Relaxed structures from a DFT study of an O vacancy near the interface of amorphous SiO2 on amorphous InGaZnO4

They can include metastable forms and reference structures, such as a clean host or a free molecule. Learned potentials proposed many of the starting structures, and made any amorphous part.

A periodic cell (Ga20In20O149Si35Zn20, charge +2), relaxed in r2SCAN:
244
Lattice="11 0 0 0 11 0 0 0 26.3236" pbc="T T T"
O 6.94 4.559 0.013
Si 9.387 10.086 0.092
O 4.825 10.319 0.079
O 7.698 9.994 0.226
O 9.859 0.561 0.373
O 6.789 1.907 0.366
O 4.685 3.773 0.534
O 1.657 7.462 0.483
Zn 8.923 2.142 0.589
Zn 0.553 5.791 0.643
O 2.21 2.545 0.719
Ga 6.341 0.186 0.752
O 2.164 10.464 0.802
In 5.49 5.808 0.983
O 9.659 6.013 1.077
O 10.098 9.044 1.144
O 6.777 7.446 1.167
Ga 0.979 8.739 1.904
Zn 3.039 3.907 2.002
In 8.759 7.591 1.956
In 1.929 1.03 2.197
O 9.092 3.229 2.163
O 1.122 4.744 2.24
O 6.096 10.829 2.509
O 4.339 5.417 2.687
Zn 4.65 9.422 2.702
O 2.733 8.48 2.823
Ga 10.724 3.628 2.873
O 10.985 7.505 3.094
O 0.766 10.275 3.135
O 6.042 2.869 3.159
O 0.491 2.035 3.343
O 3.542 10.957 3.329
O 3.185 2.555 3.448
Zn 7.894 2.485 3.452
Zn 3.694 7.019 3.743
O 8.217 8.585 3.696
Ga 5.587 4.524 3.811
O 7.043 5.648 3.908
Zn 7.434 10.314 3.879
In 5.057 1.245 4.018
Zn 0.806 5.928 3.95
O 8.588 0.85 4.244
O 5.171 8.248 4.221
Ga 2.273 9.876 4.156
O 10.375 4.534 4.503
In 10.669 0.629 4.676
In 10.005 8.21 4.825
O 2.452 6.168 4.944
Zn 6.87 7.433 4.85
Ga 2.57 2.237 5.172
O 6.184 10.928 5.284
O 1.783 0.581 5.407
In 8.421 4.937 5.364
O 4.793 4.611 5.467
O 7.286 3.163 5.609
O 2.704 9.035 5.696
O 8.635 6.956 5.85
O 10.631 9.864 5.803
O 4.274 1.928 5.942
Zn 5.045 9.364 5.941
O 0.248 6.994 6.095
O 1.859 3.592 6.24
O 10.114 1.857 6.339
Zn 10.872 3.652 6.347
Ga 3.162 4.976 6.277
In 7.924 1.233 6.375
Ga 1.96 7.542 6.49
Ga 5.631 3.488 6.739
O 6.214 7.96 6.871
O 9.438 4.761 7.282
In 2 10.497 7.258
O 3.208 6.452 7.404
Ga 10.016 6.612 7.476
O 8.149 10.475 7.483
O 6.138 1.83 7.647
O 4.255 10.157 7.574
Ga 4.508 0.976 7.688
Zn 10.022 9.831 7.667
O 6.501 4.883 7.755
O 3.969 3.936 7.912
Ga 7.514 8.778 7.902
Zn 5.306 6.609 8.009
O 1.602 8.601 8.144
O 2.75 1.276 8.257
O 9.228 8.097 8.277
Zn 10.369 1.656 8.361
O 8.484 2.21 8.486
Ga 2.413 3.055 8.516
O 0.33 10.982 8.485
Ga 7.935 4.016 8.622
O 0.413 6.119 8.718
O 0.569 3.241 8.765
Ga 6.839 1.439 9.43
In 2.267 6.986 9.386
O 4.378 7.618 9.472
Ga 10.777 4.681 9.641
O 6.843 9.04 9.614
O 5.037 0.702 9.712
In 4.774 9.607 9.732
Zn 4.902 4.211 9.828
O 8.94 4.952 9.875
O 6.621 3.232 10.04
Zn 0.907 9.665 9.997
O 3.184 3.075 10.294
O 3.382 5.62 10.6
O 6.183 5.892 10.629
O 2.838 10.099 10.717
O 10.253 10.311 10.827
O 7.59 0.647 10.932
In 3.115 1.117 10.9
In 8.328 9.571 10.949
O 1.36 8.009 11.087
Ga 7.931 5.853 11.171
O 0.479 4.968 11.333
Ga 4.723 6.774 11.266
O 9.693 2.501 11.387
Zn 2.327 4.284 11.549
O 8.915 7.329 11.652
Ga 10.509 0.889 11.771
O 1.226 1.557 11.864
In 7.676 2.575 11.887
O 4.758 8.518 12.015
In 0.136 6.903 12.354
Zn 10.382 3.887 12.573
O 7.805 4.617 12.56
In 2.681 8.912 12.691
O 5.724 2.68 12.851
O 7.546 9.452 12.904
O 3.578 1.18 13.005
O 4.494 5.801 13.097
O 9.907 0.054 13.389
O 2.13 6.862 13.445
O 2.448 4.15 13.486
Ga 5.75 9.132 13.532
Zn 8.513 7.86 13.579
O 5.881 0.122 13.705
Si 5.006 1.474 13.703
In 6.064 4.561 13.687
O 10.205 5.538 13.663
O 10.391 8.395 13.675
O 1.365 10.175 13.684
Zn 7.894 0.165 13.798
In 1.77 1.983 13.877
Si 3.059 5.617 13.941
O 8.162 2.067 14.056
O 10.774 2.706 14.066
Si 10.839 9.892 14.1
O 6.637 7.631 14.395
O 4.083 9.109 14.486
Si 9.436 2.538 14.971
O 4.711 2.125 15.159
Si 9.778 5.444 15.215
O 6.38 5.209 15.541
O 3.422 5.596 15.53
O 8.664 6.622 15.498
O 9.1 4.018 15.557
Si 7.013 6.666 15.666
O 10.428 10.026 15.68
O 1.772 1.773 15.858
O 0.096 5.667 16.11
Si 4.013 9.539 16.06
O 9.687 1.521 16.199
O 5.369 10.4 16.313
O 2.651 10.315 16.403
O 7.907 10.657 16.36
Si 9.505 10.968 16.6
Si 4.809 2.225 16.784
Si 2.306 0.8 16.991
Si 3.604 5.069 17.062
O 6.616 7.332 17.077
O 4.153 8.32 17.092
Si 6.544 0.056 17.187
O 6.285 1.663 17.207
O 4.492 3.738 17.155
O 3.729 1.331 17.578
Si 0.614 5.499 17.616
O 2.103 4.855 17.664
Si 5.227 7.438 17.909
O 4.436 6.049 18.054
O 9.859 10.725 18.148
O 1.283 0.724 18.239
O 0.658 6.996 18.245
O 10.563 4.602 18.466
O 6.584 10.501 18.707
Si 10.87 0.663 19.003
O 10.103 2.08 19.136
O 5.704 8.08 19.339
O 2.649 8.119 19.61
Si 10.338 3.564 19.678
Si 1.191 7.409 19.694
Si 5.892 9.625 19.868
O 4.361 10.069 20.207
O 0.202 8.439 20.445
O 0.11 0.072 20.48
O 0.679 3.497 20.581
O 1.352 6.062 20.577
O 9.138 4.046 20.67
O 3.15 4.059 20.696
O 5.343 5.545 20.794
Si 3.328 8.986 20.795
Si 1.675 4.599 21.125
O 6.675 9.73 21.269
Si 0.58 9.775 21.296
Si 4.522 4.306 21.435
O 2.177 9.758 21.601
O 4.078 7.88 21.782
O 5.235 3.002 21.928
Si 5.065 6.656 21.957
Si 8.904 3.937 22.266
O 7.726 2.893 22.596
O 6.433 6.987 22.646
O 1.687 4.735 22.741
O 10.878 9.761 22.728
O 8.914 8.02 22.811
Si 6.793 10.333 22.792
O 6.101 0.798 22.91
O 4.197 5.34 22.852
O 8.502 5.386 22.913
Si 6.27 2.379 23.034
O 10.264 3.496 23.005
O 8.383 10.59 23.022
Si 7.919 6.853 23.27
Si 9.462 9.452 23.391
Si 2.789 5.04 23.855
O 6.182 9.355 23.895
O 5.846 2.947 24.489
Si 10.661 3.472 24.581
O 2.586 6.433 24.602
O 3.008 3.704 24.723
O 0.804 2.35 24.801
O 7.733 6.894 24.88
O 9.686 9.398 24.977
O 3.079 0.948 25.127
O 2.934 9.111 25.078
O 0.043 4.941 25.204
O 9.225 3.205 25.331
Si 2.301 2.368 25.433
In 8.796 5.256 25.749
Si 2.875 7.606 25.709
In 6.314 8.458 25.7
Si 3.234 10.5 25.908
Si 6.004 3.232 26.09
O 4.419 7.289 26.197

A periodic cell (Ga20In20O149Si35Zn20, charge +2), relaxed in r2SCAN:
244
Lattice="11 0 0 0 11 0 0 0 26.3236" pbc="T T T"
Si 9.31 10.053 0.103
O 4.714 10.237 0.147
O 7.616 9.932 0.176
O 6.689 1.859 0.289
O 9.733 0.532 0.449
O 4.636 3.731 0.516
O 1.573 7.415 0.495
Zn 8.817 2.139 0.579
Zn 0.458 5.747 0.568
Ga 6.275 0.137 0.706
O 2.167 2.464 0.722
O 2.043 10.359 0.811
In 5.433 5.75 0.916
O 9.55 5.995 0.975
O 6.66 7.428 1.174
O 10.012 9.023 1.177
Zn 3.025 3.847 1.947
In 8.656 7.546 1.901
Ga 0.946 8.72 1.853
In 1.89 0.975 2.191
O 9.059 3.205 2.173
O 1.082 4.708 2.187
O 6.09 10.81 2.49
Zn 4.644 9.377 2.648
O 4.33 5.38 2.673
O 2.739 8.436 2.814
Ga 10.703 3.599 2.855
O 10.988 7.466 3.068
O 6.036 2.849 3.168
O 0.748 10.226 3.156
O 0.468 2.01 3.339
O 3.525 10.916 3.305
O 3.169 2.526 3.435
Zn 7.884 2.471 3.472
Zn 3.705 6.979 3.72
O 8.19 8.55 3.678
Ga 5.583 4.514 3.793
O 7.043 5.637 3.927
Zn 0.851 5.9 3.858
Zn 7.428 10.289 3.853
In 5.042 1.208 3.979
Ga 2.279 9.806 4.127
O 5.164 8.233 4.243
O 8.576 0.827 4.263
O 10.386 4.525 4.498
In 10.673 0.603 4.668
In 10.004 8.18 4.771
O 2.442 6.158 4.939
Zn 6.861 7.416 4.868
Ga 2.584 2.224 5.165
O 6.187 10.896 5.275
O 1.775 0.578 5.405
In 8.434 4.947 5.373
O 4.793 4.599 5.458
O 7.312 3.164 5.605
O 2.692 9.022 5.71
O 10.597 9.84 5.778
O 4.293 1.9 5.912
O 8.628 6.97 5.864
Zn 5.044 9.317 5.952
O 0.218 7.027 6.12
O 10.122 1.87 6.332
O 1.893 3.57 6.277
Zn 10.9 3.672 6.315
Ga 3.182 4.993 6.29
In 7.918 1.237 6.362
Ga 1.933 7.525 6.487
Ga 5.664 3.522 6.738
O 6.234 7.949 6.933
In 2.037 10.504 7.238
O 9.469 4.779 7.3
O 3.056 6.413 7.448
Ga 10.014 6.644 7.505
O 8.194 10.525 7.5
Ga 4.54 0.984 7.642
O 6.164 1.843 7.647
Zn 10.06 9.831 7.636
O 4.298 10.161 7.571
O 6.596 4.919 7.697
O 4.022 3.917 7.904
Ga 7.528 8.847 7.879
O 2.787 1.264 8.221
O 1.605 8.659 8.197
Zn 10.381 1.683 8.332
O 9.226 8.141 8.31
Zn 5.658 6.63 8.357
O 0.338 0.02 8.461
O 8.521 2.232 8.5
Ga 2.423 3.038 8.458
Ga 7.992 4.046 8.597
O 0.587 3.257 8.762
O 0.373 6.178 8.784
Ga 6.854 1.469 9.45
In 2.296 6.975 9.396
O 4.362 7.657 9.511
O 6.856 9.108 9.595
O 5.081 0.719 9.739
Ga 10.794 4.689 9.657
In 4.773 9.634 9.742
Zn 4.872 4.15 9.816
O 8.955 4.92 9.941
O 6.65 3.303 9.96
Zn 0.973 9.658 9.952
O 3.175 3.055 10.254
O 6.265 6.113 10.43
O 3.483 5.589 10.582
O 2.859 10.153 10.771
O 10.354 10.352 10.796
O 7.729 0.718 10.933
In 8.428 9.554 10.857
In 3.209 1.155 11.003
O 1.397 8.044 11.091
Ga 7.928 5.901 11.19
O 0.558 5.001 11.32
Ga 4.769 6.768 11.326
O 9.826 2.564 11.396
Zn 2.389 4.283 11.521
O 8.962 7.363 11.633
Ga 10.623 0.929 11.766
In 7.793 2.766 11.795
O 1.318 1.613 11.975
O 4.743 8.522 12.094
In 0.164 6.931 12.346
O 5.768 2.559 12.427
Zn 10.641 3.858 12.62
O 7.635 4.726 12.589
In 2.691 8.986 12.764
O 7.561 9.485 12.773
O 3.652 1.168 13.108
O 4.566 5.748 13.084
O 9.928 0.079 13.313
O 2.193 6.906 13.41
Zn 7.931 0.267 13.467
O 2.444 4.196 13.454
Si 5.156 1.575 13.603
O 10.246 5.523 13.621
Zn 8.507 7.929 13.554
Ga 5.747 9.24 13.555
O 5.979 0.169 13.7
O 10.397 8.424 13.656
O 1.346 10.202 13.819
In 5.994 4.306 13.891
Si 3.111 5.645 13.896
In 1.913 2.053 14.008
O 8.24 2.111 13.953
O 10.871 2.702 14.149
Si 10.789 9.923 14.128
O 6.664 7.824 14.425
O 4.097 9.348 14.571
O 5.183 2.606 14.835
Si 9.46 2.56 14.954
Si 9.751 5.462 15.162
O 8.662 6.673 15.382
O 9.042 4.044 15.471
O 3.42 5.63 15.487
O 6.339 5.365 15.552
Si 7.016 6.782 15.642
O 10.178 10.055 15.638
O 2.206 2.123 15.985
O 0.027 5.642 16.116
Si 4.061 9.846 16.137
O 9.704 1.578 16.207
O 5.293 10.878 16.366
O 2.707 10.604 16.583
O 7.809 10.912 16.633
Si 9.427 0.05 16.67
Si 3.561 5.196 17.038
O 6.682 7.447 17.068
O 4.312 8.619 17.141
Si 2.422 1.1 17.185
O 4.435 3.839 17.21
Si 6.439 0.311 17.406
O 2.075 4.975 17.645
Si 0.53 5.471 17.631
O 6.261 1.914 17.753
O 4.407 6.231 17.943
Si 5.287 7.577 17.889
O 1.171 1.09 18.189
O 3.694 1.514 18.156
Si 4.855 2.624 18.154
O 9.948 10.732 18.155
O 0.452 6.948 18.29
O 10.569 4.446 18.445
O 6.352 10.561 18.828
Si 10.885 0.699 19.059
O 9.968 2.005 19.355
O 5.754 8.063 19.364
O 2.511 8.056 19.588
Si 1.058 7.34 19.723
Si 10.308 3.525 19.752
Si 5.809 9.576 19.977
O 3.104 4.017 20.391
O 4.269 9.881 20.391
O 0.346 10.978 20.416
Si 4.684 3.789 20.508
O 0.076 8.354 20.505
O 0.653 3.436 20.636
O 1.258 5.976 20.565
O 9.121 4.131 20.695
O 5.329 5.263 20.736
Si 3.262 8.718 20.873
Si 1.727 4.53 21.071
Si 0.566 9.671 21.33
O 6.681 9.734 21.312
O 4.01 7.509 21.674
O 5.056 2.846 21.763
O 2.116 9.437 21.759
Si 5.019 6.287 21.982
Si 8.834 3.937 22.278
O 6.46 6.87 22.381
O 7.561 2.974 22.495
O 1.891 4.632 22.665
O 10.748 9.836 22.688
O 8.857 8.009 22.85
Si 6.696 10.314 22.839
O 6.03 0.787 22.916
Si 6.117 2.383 22.922
O 10.171 3.387 22.994
O 8.53 5.364 23.049
O 4.373 5.387 23.196
Si 7.822 6.838 23.216
O 8.265 10.563 23.182
Si 9.393 9.443 23.427
Si 2.928 4.967 23.847
O 6.001 9.31 23.872
O 5.721 2.93 24.403
Si 10.577 3.389 24.57
O 2.964 3.609 24.747
O 2.43 6.276 24.677
O 0.727 2.284 24.826
O 7.54 6.884 24.823
O 9.705 9.38 25.004
O 2.982 0.848 25.148
O 2.845 9.02 25.078
O 10.923 4.879 25.164
O 9.134 3.135 25.309
Si 2.24 2.301 25.424
In 8.712 5.238 25.604
Si 2.777 7.499 25.687
In 6.182 8.401 25.664
Si 3.13 10.4 25.916
Si 5.921 3.193 25.997
O 4.327 7.22 26.185
O 6.877 4.507 26.257

A periodic cell (Ga20In20O149Si35Zn20, charge +1, net moment 1 μB), relaxed in r2SCAN:
244
Lattice="11 0 0 0 11 0 0 0 26.3236" pbc="T T T"
O 6.91 4.547 0.032
Si 9.357 10.066 0.096
O 4.802 10.331 0.068
O 7.671 9.991 0.228
O 9.844 0.546 0.323
O 6.772 1.895 0.359
O 4.652 3.746 0.53
O 1.632 7.463 0.482
Zn 8.911 2.123 0.576
Zn 0.543 5.785 0.646
O 2.165 2.539 0.715
Ga 6.315 0.179 0.765
O 2.147 10.47 0.803
In 5.46 5.803 0.999
O 9.657 6.006 1.099
O 6.768 7.43 1.166
O 10.066 9.041 1.161
Ga 0.949 8.732 1.925
Zn 3.017 3.899 2.003
In 8.74 7.573 1.994
O 9.082 3.223 2.14
In 1.914 1.024 2.211
O 1.107 4.738 2.239
O 6.077 10.815 2.52
O 4.312 5.4 2.695
Zn 4.631 9.405 2.728
O 2.7 8.471 2.837
Ga 10.707 3.623 2.875
O 10.954 7.504 3.112
O 0.749 10.278 3.14
O 6.029 2.865 3.162
O 3.524 10.943 3.346
O 0.47 2.031 3.353
O 3.169 2.546 3.449
Zn 7.884 2.475 3.432
Zn 3.67 7.006 3.748
O 8.186 8.569 3.734
Ga 5.576 4.521 3.818
O 7.034 5.648 3.917
Zn 0.79 5.924 3.944
Zn 7.41 10.302 3.905
In 5.048 1.233 4.022
O 8.568 0.845 4.237
O 5.144 8.231 4.246
Ga 2.248 9.867 4.173
O 10.364 4.529 4.51
In 10.647 0.625 4.691
O 2.424 6.162 4.944
Zn 6.837 7.414 4.888
In 9.973 8.2 4.855
Ga 2.566 2.239 5.176
O 6.158 10.915 5.31
O 1.77 0.589 5.416
In 8.409 4.935 5.377
O 4.779 4.613 5.474
O 7.262 3.163 5.625
O 2.692 9.024 5.718
O 10.682 9.844 5.804
O 4.27 1.926 5.945
O 8.605 6.954 5.908
Zn 5.008 9.325 5.968
O 0.203 6.982 6.128
O 10.071 1.873 6.34
O 1.865 3.575 6.288
Zn 10.865 3.657 6.349
Ga 3.157 5 6.288
In 7.883 1.237 6.371
Ga 1.907 7.542 6.51
Ga 5.628 3.503 6.751
O 6.199 7.941 6.915
O 9.42 4.748 7.31
In 2.005 10.503 7.26
O 3.047 6.413 7.447
O 8.213 10.47 7.398
Ga 9.982 6.613 7.521
O 4.253 10.172 7.594
Ga 4.519 0.989 7.672
O 6.139 1.845 7.697
Zn 10.065 9.816 7.667
O 6.544 4.878 7.758
Ga 7.52 8.826 7.843
O 3.983 3.918 7.91
O 1.563 8.623 8.176
O 2.771 1.272 8.285
Zn 10.344 1.654 8.339
Zn 5.603 6.617 8.301
O 9.202 8.117 8.335
O 0.34 0.016 8.473
Ga 2.378 3.057 8.452
O 8.465 2.187 8.568
Ga 7.967 4.008 8.611
O 0.541 3.24 8.744
O 0.344 6.143 8.793
In 2.26 6.952 9.387
Ga 6.824 1.464 9.534
O 4.33 7.656 9.467
O 6.826 9.152 9.544
Ga 10.778 4.653 9.679
In 4.75 9.632 9.733
O 5.054 0.719 9.779
Zn 4.825 4.154 9.782
O 8.938 4.908 9.926
Zn 0.915 9.637 9.954
O 6.578 3.288 10.072
O 3.111 3.079 10.265
O 6.272 6.159 10.409
O 3.487 5.588 10.584
O 2.815 10.107 10.727
O 10.231 10.286 10.74
In 3.078 1.129 10.851
In 8.367 9.443 10.86
O 7.658 0.735 11.086
Ga 7.934 5.92 11.129
O 1.375 8.001 11.091
Ga 4.757 6.816 11.239
O 0.571 4.97 11.325
O 9.749 2.591 11.382
Ga 10.427 0.891 11.633
Zn 2.432 4.291 11.6
O 8.971 7.349 11.624
O 1.176 1.467 11.834
In 7.73 2.789 11.875
O 4.755 8.555 12.007
In 0.151 6.882 12.339
Zn 10.703 3.796 12.617
O 7.631 4.79 12.561
In 2.677 8.945 12.667
O 7.509 9.406 12.786
O 5.694 2.699 12.853
O 3.554 1.148 12.978
O 4.511 5.926 13.097
O 9.883 0.052 13.288
Zn 7.837 0.271 13.307
O 2.47 4.274 13.501
O 2.12 6.973 13.483
Ga 5.743 9.163 13.523
O 10.227 5.481 13.617
Zn 8.494 7.881 13.561
O 10.388 8.393 13.642
O 5.873 0.128 13.664
Si 4.979 1.474 13.676
In 5.947 4.559 13.74
O 1.323 10.226 13.735
In 1.643 1.485 13.893
Si 3.063 5.722 13.941
O 8.172 2.099 13.959
O 10.822 2.612 14.113
Si 10.76 9.9 14.063
O 6.642 7.723 14.46
O 4.059 9.16 14.481
Si 9.419 2.509 14.93
O 4.68 2.084 15.148
Si 9.777 5.418 15.163
O 8.671 6.61 15.429
O 9.098 3.998 15.507
O 3.452 5.701 15.531
O 6.368 5.247 15.553
O 10.337 10.033 15.629
Si 7.028 6.693 15.671
O 1.738 1.663 15.879
O 0.076 5.657 16.085
Si 4.017 9.526 16.071
O 9.59 1.507 16.182
O 5.334 10.43 16.334
O 2.648 10.256 16.492
O 7.863 10.604 16.478
Si 9.441 10.957 16.596
Si 4.785 2.228 16.765
Si 2.307 0.755 17.048
Si 3.611 5.107 17.039
O 4.463 3.751 17.088
O 6.682 7.303 17.125
O 4.214 8.278 17.055
Si 6.505 0.074 17.224
O 6.263 1.687 17.207
O 3.719 1.347 17.593
O 2.106 4.892 17.635
Si 0.601 5.494 17.588
Si 5.269 7.419 17.917
O 4.465 6.035 18.067
O 9.904 10.702 18.117
O 0.609 6.988 18.231
O 1.32 0.705 18.326
O 10.571 4.573 18.442
O 6.502 10.556 18.759
Si 10.869 0.639 19.012
O 10.101 2.057 19.115
O 5.696 8.089 19.349
O 2.601 8.111 19.596
Si 10.332 3.542 19.657
Si 1.145 7.395 19.68
Si 5.846 9.631 19.894
O 4.309 10.05 20.229
O 0.154 8.415 20.442
O 0.046 0.046 20.499
O 0.664 3.478 20.575
O 9.121 4.015 20.637
O 1.316 6.045 20.555
O 3.129 4.055 20.696
O 5.324 5.535 20.808
Si 3.275 8.961 20.797
Si 1.649 4.59 21.121
Si 0.527 9.746 21.305
O 6.633 9.728 21.292
Si 4.498 4.296 21.444
O 2.123 9.729 21.604
O 4.022 7.85 21.775
O 5.207 2.99 21.932
Si 5.026 6.643 21.971
Si 8.873 3.928 22.235
O 7.705 2.874 22.571
O 1.658 4.74 22.733
O 6.379 6.995 22.673
O 10.838 9.726 22.741
O 8.441 5.383 22.829
O 8.864 8.008 22.801
Si 6.762 10.328 22.814
O 6.074 0.794 22.927
O 4.165 5.328 22.857
Si 6.251 2.375 23.038
O 10.231 3.513 22.991
O 8.355 10.578 23.039
Si 7.879 6.831 23.262
Si 9.419 9.425 23.405
Si 2.75 5.041 23.86
O 6.15 9.35 23.913
O 5.837 2.957 24.487
Si 10.63 3.479 24.57
O 2.556 6.441 24.591
O 2.972 3.703 24.721
O 0.772 2.352 24.779
O 7.717 6.854 24.872
O 9.643 9.347 24.987
O 3.044 0.948 25.116
O 2.91 9.114 25.077
O 0.023 4.941 25.197
O 9.197 3.205 25.318
Si 2.263 2.364 25.432
Si 2.849 7.609 25.711
In 6.294 8.445 25.714
In 8.77 5.244 25.795
Si 3.212 10.505 25.909
Si 5.98 3.221 26.098
O 4.392 7.281 26.192

A periodic cell (Ga20In20O149Si35Zn20, charge +1, net moment 1 μB), relaxed in r2SCAN:
244
Lattice="11 0 0 0 11 0 0 0 26.3236" pbc="T T T"
O 4.804 10.285 0.05
Si 9.362 10.085 0.121
O 7.671 9.972 0.199
O 6.786 1.894 0.432
O 9.827 0.545 0.486
O 1.575 7.487 0.51
Zn 8.897 2.143 0.584
O 4.704 3.735 0.592
Zn 0.481 5.796 0.605
Ga 6.322 0.158 0.733
O 2.207 2.524 0.747
O 2.155 10.446 0.81
In 5.427 5.795 0.906
O 9.568 6.022 1.002
O 6.654 7.475 1.145
O 10.036 9.023 1.177
In 8.64 7.575 1.884
Ga 0.929 8.711 1.902
Zn 3.024 3.892 1.987
In 1.901 1.006 2.187
O 9.089 3.229 2.17
O 1.089 4.74 2.217
O 6.054 10.805 2.496
O 4.315 5.415 2.67
Zn 4.611 9.395 2.675
O 2.714 8.463 2.833
Ga 10.723 3.61 2.868
O 10.978 7.47 3.091
O 0.735 10.251 3.133
O 6.03 2.855 3.192
O 3.509 10.942 3.337
O 0.492 2.025 3.37
Zn 7.876 2.451 3.397
O 3.172 2.553 3.456
Zn 3.676 7.001 3.731
O 8.176 8.563 3.661
Ga 5.556 4.522 3.786
O 7.018 5.638 3.888
Zn 0.803 5.906 3.921
Zn 7.404 10.298 3.851
In 5.024 1.23 4.006
Ga 2.245 9.849 4.148
O 8.555 0.839 4.228
O 5.143 8.243 4.232
O 10.374 4.507 4.508
In 10.633 0.607 4.667
Zn 6.849 7.425 4.826
In 9.972 8.18 4.779
O 2.43 6.148 4.95
Ga 2.529 2.205 5.156
In 8.415 4.921 5.312
O 6.175 10.928 5.28
O 1.738 0.554 5.412
O 4.772 4.606 5.458
O 7.257 3.178 5.659
O 2.667 9.022 5.702
O 8.609 6.938 5.821
O 10.565 9.837 5.777
O 4.232 1.895 5.932
Zn 5.037 9.365 5.933
O 0.222 6.995 6.089
O 1.822 3.557 6.25
O 10.061 1.818 6.347
Ga 3.132 4.945 6.264
In 7.877 1.219 6.359
Zn 10.822 3.612 6.358
Ga 1.935 7.519 6.485
Ga 5.608 3.489 6.732
O 6.208 7.968 6.863
O 9.389 4.756 7.257
In 1.969 10.468 7.258
O 3.209 6.437 7.395
Ga 9.996 6.59 7.458
O 8.113 10.477 7.506
O 6.09 1.831 7.644
Zn 9.985 9.811 7.636
O 4.25 10.129 7.585
Ga 4.471 0.955 7.671
O 6.416 4.904 7.807
O 3.91 3.893 7.882
Zn 5.248 6.611 7.917
Ga 7.495 8.77 7.919
O 2.71 1.239 8.237
O 1.615 8.57 8.158
O 9.211 8.075 8.263
Zn 10.294 1.615 8.384
Ga 2.33 3.013 8.449
O 8.429 2.237 8.493
O 0.287 10.948 8.476
Ga 7.896 4.044 8.607
O 0.494 3.214 8.721
O 0.433 6.079 8.678
Ga 6.787 1.482 9.421
In 2.287 6.947 9.383
O 4.451 7.565 9.495
Ga 10.77 4.668 9.629
O 6.849 9.005 9.645
O 4.997 0.709 9.709
Zn 4.78 4.093 9.787
O 8.931 5.024 9.803
In 4.776 9.596 9.757
O 6.561 3.281 10.046
Zn 0.897 9.631 9.992
O 3.064 3.058 10.248
O 3.453 5.558 10.569
O 2.817 10.093 10.699
O 7.549 0.641 10.879
In 3.09 1.111 10.898
O 10.271 10.297 10.858
In 8.332 9.606 10.962
O 1.398 7.971 11.075
Ga 8.102 5.855 11.234
O 9.705 2.454 11.335
O 0.436 4.969 11.326
O 6.275 5.877 11.275
Ga 4.708 6.8 11.304
Zn 2.286 4.293 11.543
O 9.007 7.369 11.693
Ga 10.535 0.881 11.803
O 1.238 1.555 11.884
In 7.704 2.491 11.913
O 4.75 8.592 11.983
In 0.151 6.932 12.392
O 8.117 4.507 12.531
Zn 10.248 3.928 12.572
In 2.681 8.937 12.705
O 5.762 2.766 12.818
O 7.567 9.498 12.918
O 3.601 1.29 12.968
O 4.386 5.93 13.108
In 6.13 4.788 13.306
O 9.914 0.066 13.416
O 2.413 4.212 13.482
O 2.069 6.933 13.502
Ga 5.753 9.198 13.506
O 5.896 0.198 13.648
Zn 8.535 7.923 13.629
Si 5.033 1.566 13.672
O 10.302 5.571 13.725
O 10.413 8.429 13.728
O 1.382 10.207 13.689
Zn 7.904 0.154 13.938
In 1.78 2.064 13.875
O 10.757 2.729 14.035
Si 3.004 5.678 13.973
O 8.176 2.056 14.085
Si 10.864 9.926 14.135
O 6.616 7.697 14.376
O 4.092 9.181 14.459
Si 9.446 2.571 14.982
O 4.705 2.143 15.141
Si 9.786 5.481 15.245
O 6.386 5.187 15.257
O 8.63 6.642 15.44
O 9.117 4.048 15.569
O 3.368 5.655 15.552
Si 6.967 6.63 15.575
O 10.475 10.082 15.718
O 1.779 1.813 15.846
Si 4.043 9.588 16.044
O 9.724 1.576 16.224
O 0.04 5.737 16.208
O 5.414 10.433 16.278
O 2.693 10.373 16.405
O 7.944 10.712 16.35
Si 9.546 0.027 16.632
Si 4.839 2.287 16.754
Si 2.333 0.858 16.987
O 6.562 7.179 17.027
O 4.186 8.346 17.041
O 4.54 3.81 17.105
Si 3.571 5.089 17.067
Si 6.563 0.102 17.18
O 6.311 1.709 17.174
O 3.755 1.407 17.562
O 2.079 4.793 17.637
Si 0.62 5.505 17.683
Si 5.212 7.436 17.891
O 4.348 6.091 18.078
O 1.304 0.779 18.226
O 9.877 10.782 18.18
O 0.754 6.995 18.309
O 10.592 4.606 18.552
O 6.586 10.549 18.692
Si 10.926 0.676 19.05
O 10.167 2.086 19.267
O 5.764 8.113 19.263
O 2.747 8.162 19.647
Si 10.403 3.586 19.79
Si 1.337 7.371 19.755
Si 5.952 9.625 19.866
O 4.447 10.047 20.31
O 3.228 3.844 20.363
O 1.593 5.997 20.549
O 0.223 10.987 20.466
Si 4.822 3.914 20.645
O 0.32 8.34 20.559
O 0.731 3.531 20.692
O 9.169 4.09 20.734
O 5.128 5.501 20.882
Si 3.432 8.937 20.901
Si 1.935 4.512 21.055
O 6.817 9.751 21.217
Si 0.676 9.721 21.348
O 2.262 9.72 21.69
O 4.146 7.822 21.857
O 5.094 3.085 22.026
Si 5.045 6.505 22.138
Si 8.907 3.959 22.323
O 6.564 6.953 22.409
O 7.65 3.003 22.608
O 2.109 4.658 22.65
Si 6.832 10.36 22.744
O 6.139 0.826 22.808
O 10.917 9.789 22.751
O 8.975 8.032 22.865
Si 6.193 2.42 23.003
O 10.264 3.442 23.025
O 8.605 5.402 23.07
O 8.412 10.606 23.064
Si 7.918 6.885 23.242
O 4.463 5.652 23.418
Si 9.503 9.475 23.418
O 6.171 9.373 23.821
Si 3.004 5.081 23.908
O 5.819 2.828 24.533
Si 10.648 3.439 24.601
O 2.37 6.366 24.691
O 0.816 2.353 24.84
O 3.037 3.735 24.832
O 7.623 6.936 24.847
O 9.74 9.448 25.006
O 3.07 0.946 25.146
O 2.866 9.098 25.072
O 10.966 4.929 25.203
O 9.202 3.159 25.328
Si 2.323 2.391 25.45
In 8.752 5.259 25.625
In 6.213 8.46 25.627
Si 2.771 7.581 25.692
Si 3.2 10.483 25.894
Si 6 3.199 26.096
O 4.323 7.277 26.178
O 6.918 4.549 26.292
